Relaxed structures from a DFT study of these cases:
- a Si dangling bond (backed by two N and one O) with Sb in place of the Si near the interface of SiO2 on Si3N4
- a Si dangling bond (backed by two N and one O) near the interface of SiO2 on Si3N4

They can include metastable forms and reference structures, such as a clean host or a free molecule. Learned potentials proposed many of the starting structures, and made any amorphous part.

A periodic cell (H10N81O75SbSi96, charge -2), relaxed in HSE06:
263
Lattice="11.3 0 0 0 11.3 0 0.0291 0.0511 25.4063" pbc="T T T"
O 6.291 10.136 0.19
N 1.739 6.483 0.346
Si 6.828 8.607 0.257
Si 3.207 9.726 0.325
O 9.017 5.901 0.373
N 10.681 7.92 0.47
O 10.237 10.655 0.451
O 11.155 3.293 0.708
O 4.978 5.905 0.785
N 4.145 8.349 0.85
N 1.642 9.296 0.851
Si 0.94 2.129 0.99
Si 6.092 4.755 1.075
N 3.772 11.139 1.093
Si 3.393 3.773 1.336
Si 5.51 10.921 1.328
Si 9.971 6.634 1.423
N 8.33 2.838 1.504
O 2.413 2.515 1.636
N 6.233 1.051 1.659
N 5.012 3.497 1.733
N 6.591 7.938 1.844
Si 1.502 6.149 1.974
Si 10.353 11.14 2.034
N 11.183 5.584 2.057
N 0.347 1.063 2.202
Si 7.791 1.403 2.279
N 2.679 4.959 2.339
N 7.085 5.228 2.433
Si 5.007 8.419 2.393
N 8.86 0.234 2.619
Si 1.275 9.217 2.553
Si 5.497 2.166 2.735
Si 7.982 3.806 2.84
N 5.164 10.051 2.832
Si 7.359 6.87 2.947
N 9.101 7.09 2.927
N 11.006 9.78 2.885
Si 3.728 11.04 2.879
N 1.494 7.569 3.078
H 10.291 9.092 3.081
N 6.982 2.536 3.53
Si 10.927 4.657 3.463
H 3.565 6.929 3.492
N 2.334 10.238 3.488
N 4.244 1.279 3.635
N 4.37 7.492 3.709
Si 0.574 1.769 3.821
N 0.827 3.484 3.775
N 9.45 3.907 3.761
H 9.648 1.189 3.852
Si 2.333 4.267 3.853
N 10.383 1.402 4.562
Si 9.611 6.716 4.556
N 6.789 7.335 4.591
N 2.388 5.694 4.743
N 11.133 6.041 4.681
Si 1.313 6.945 4.713
N 1.87 1.181 4.889
N 3.377 3.538 5.005
Si 3.452 1.872 5.08
Si 1.831 10.757 5.067
H 7.389 2.48 5.201
N 8.434 5.549 5.205
Si 5.21 7.198 5.162
Si 9.028 3.992 5.458
N 0.293 10.408 5.706
Si 10.262 0.334 5.808
Si 7.748 6.844 5.943
N 9.211 7.799 5.864
N 8.024 2.726 5.992
Si 3.271 4.993 5.958
N 4.827 5.67 6.046
N 1.832 7.71 6.222
N 3.03 10.164 6.218
H 10.872 4.946 6.347
N 8.904 10.696 6.309
H 5.524 10.688 6.419
N 10.197 4.252 6.65
N 5.029 8.286 6.558
N 4.124 1.544 6.679
Si 3.319 8.545 6.782
Si 9.257 9.094 6.903
Si 4.242 11.143 6.946
N 10.708 0.846 7.362
N 2.25 5.174 7.385
Si 5.757 5.278 7.443
N 6.957 6.569 7.424
Si 0.33 10.634 7.395
Si 7.443 2.504 7.559
N 6.031 3.551 7.681
Si 1.812 6.801 7.736
Si 6.287 8.151 7.845
N 7.654 9.179 7.762
Si 7.953 10.906 7.752
N 6.769 0.876 7.931
N 10.729 9.286 7.984
Si 4.647 2.542 8.071
N 1.611 0.2 8.164
Si 10.241 3.787 8.244
N 0.574 3.147 8.322
N 3.141 7.706 8.328
Si 0.519 1.485 8.435
N 8.903 2.725 8.54
Si 1.942 4.067 8.637
N 4.195 10.84 8.687
N 3.248 3.09 8.887
N 4.869 5.548 8.865
N 0.58 6.955 8.962
Si 5.638 0.367 9.225
N 8.842 11.172 9.204
Si 0.229 8.605 9.31
Si 4.27 7.027 9.435
Si 2.587 10.963 9.432
N 5.585 8.159 9.472
Si 9.393 1.459 9.594
N 10.215 4.861 9.594
H 5.244 4.993 9.622
N 5.069 1.85 9.704
N 1.689 9.545 9.883
N 11.073 1.25 9.998
H 9.355 4.86 10.118
N 1.701 4.829 10.181
Si 0.241 5.739 10.206
N 6.432 10.661 10.321
Si 3.553 2.295 10.406
N 2.403 0.988 10.682
Si 8.021 11.187 10.683
Si 5.848 9.142 10.843
N 10.91 8.679 10.914
N 8.433 1.573 11.01
N 3.856 6.495 11.04
H 8.8 7.044 11.066
Si 0.657 0.838 11.376
Si 2.927 5.021 11.35
Si 1.182 9.2 11.474
N 3.693 3.482 11.699
Si 9.983 7.536 11.784
N 11.167 6.243 11.855
O 7.028 8.729 11.924
N 4.462 9.168 11.935
N 8.693 10.733 12.227
Si 3.768 7.626 12.324
N 0.969 10.66 12.295
N 2.042 8.002 12.415
Si 9.089 1.134 12.501
N 10.785 1.548 12.614
O 2.239 5.407 12.789
O 5.663 4.737 12.907
Si 1.157 6.604 12.94
Si 7.433 9.915 13
N 6.09 11.041 13.057
Si 4.587 3.528 13.211
N 9.631 8.169 13.337
Si 4.612 10.227 13.335
H 10.182 9.001 13.513
O 5.475 2.239 13.558
O 3.274 11.122 13.562
O 8.079 1.582 13.721
N 4.684 7.031 13.751
Si 1.712 10.723 13.819
Si 6.048 5.954 13.902
O 7.491 6.753 13.899
Si 6.532 1.119 13.971
Si 0.155 1.846 14.126
O 1.326 2.946 14.06
O 0.848 6.871 14.524
Si 8.438 7.944 14.538
O 3.675 3.716 14.581
O 0.887 0.501 14.664
O 1.564 9.396 14.692
N 7.578 9.431 14.655
N 4.857 9.515 14.911
O 10.376 2.282 15.223
Si 4.543 7.881 15.248
Si 2.307 3.236 15.328
O 6.25 5.14 15.301
O 6.385 0.51 15.485
Si 1.561 7.995 15.47
Si 6.292 10.167 15.64
O 3.077 7.578 15.829
O 9.138 7.77 15.982
O 2.463 1.857 16.222
O 1.532 4.344 16.259
O 5.658 7.353 16.329
Si 6.379 5.931 16.703
Si 10.325 2.042 16.817
O 10.535 5.785 16.796
O 0.867 8.227 16.898
O 8.817 1.616 17.115
Si 9.345 6.781 17.245
O 6.171 9.911 17.245
O 0.14 0.983 17.283
Si 0.31 4.685 17.3
O 7.87 6.082 17.323
Si 1.747 0.891 17.374
O 1.996 10.567 17.484
O 10.694 3.395 17.584
O 5.542 5.056 17.723
Si 1.275 9.235 18.121
O 4.762 2.755 18.424
Si 8.041 1.745 18.52
O 6.9 0.657 18.613
O 7.349 3.206 18.634
Si 5.897 10.728 18.631
O 2.349 1.553 18.722
O 0.925 5.162 18.689
O 9.728 7.474 18.669
O 4.446 0.125 18.789
Si 5.878 3.879 18.766
O 11.154 9.648 18.781
Si 3.901 1.605 19.173
O 2.202 8.409 19.181
O 9.133 1.356 19.626
Si 10.034 8.797 19.6
O 8.604 9.502 19.801
O 6.109 9.816 19.951
O 5.822 4.637 20.173
O 3.908 6.544 20.218
Si 0.933 4.946 20.294
Si 2.584 7.461 20.473
O 2.059 3.828 20.58
O 4.001 2.041 20.719
O 10.809 4.4 20.84
O 1.377 6.421 20.829
Si 7.431 9.788 20.908
Si 4.915 5.604 21.108
O 10.638 8.717 21.11
Si 9.044 0.957 21.199
Si 3.223 3.222 21.523
O 7.735 11.301 21.478
O 10.302 11.337 21.593
O 2.905 8.427 21.732
O 9.038 2.436 21.852
O 4.108 4.498 21.978
O 5.837 6.548 21.984
Si 10.137 3.632 22.14
O 7.318 8.673 22.063
Si 10.881 9.948 22.19
O 1.167 10.243 22.354
O 2.653 2.478 22.802
O 11.321 2.762 22.821
Si 6.833 7.361 22.974
Si 2.208 9.175 22.984
O 9.469 4.728 23.056
O 8.009 6.436 23.478
O 10.185 9.54 23.572
Si 1.376 2.957 23.66
O 1.459 4.641 23.683
O 1.257 8.138 23.788
O 3.636 6.537 24.024
O 3.235 9.799 24.072
Si 8.481 5.117 24.446
N 6.017 7.835 24.397
Si 2.493 5.506 24.597
O 1.392 1.85 24.847
O 6.918 4.671 25.06
Sb 9.402 2.769 25.24
O 3.28 4.227 25.201
Si 4.665 7.156 25.159
Si 9.884 9.315 25.156
O 8.379 8.819 25.26
Si 1.023 8.01 25.386
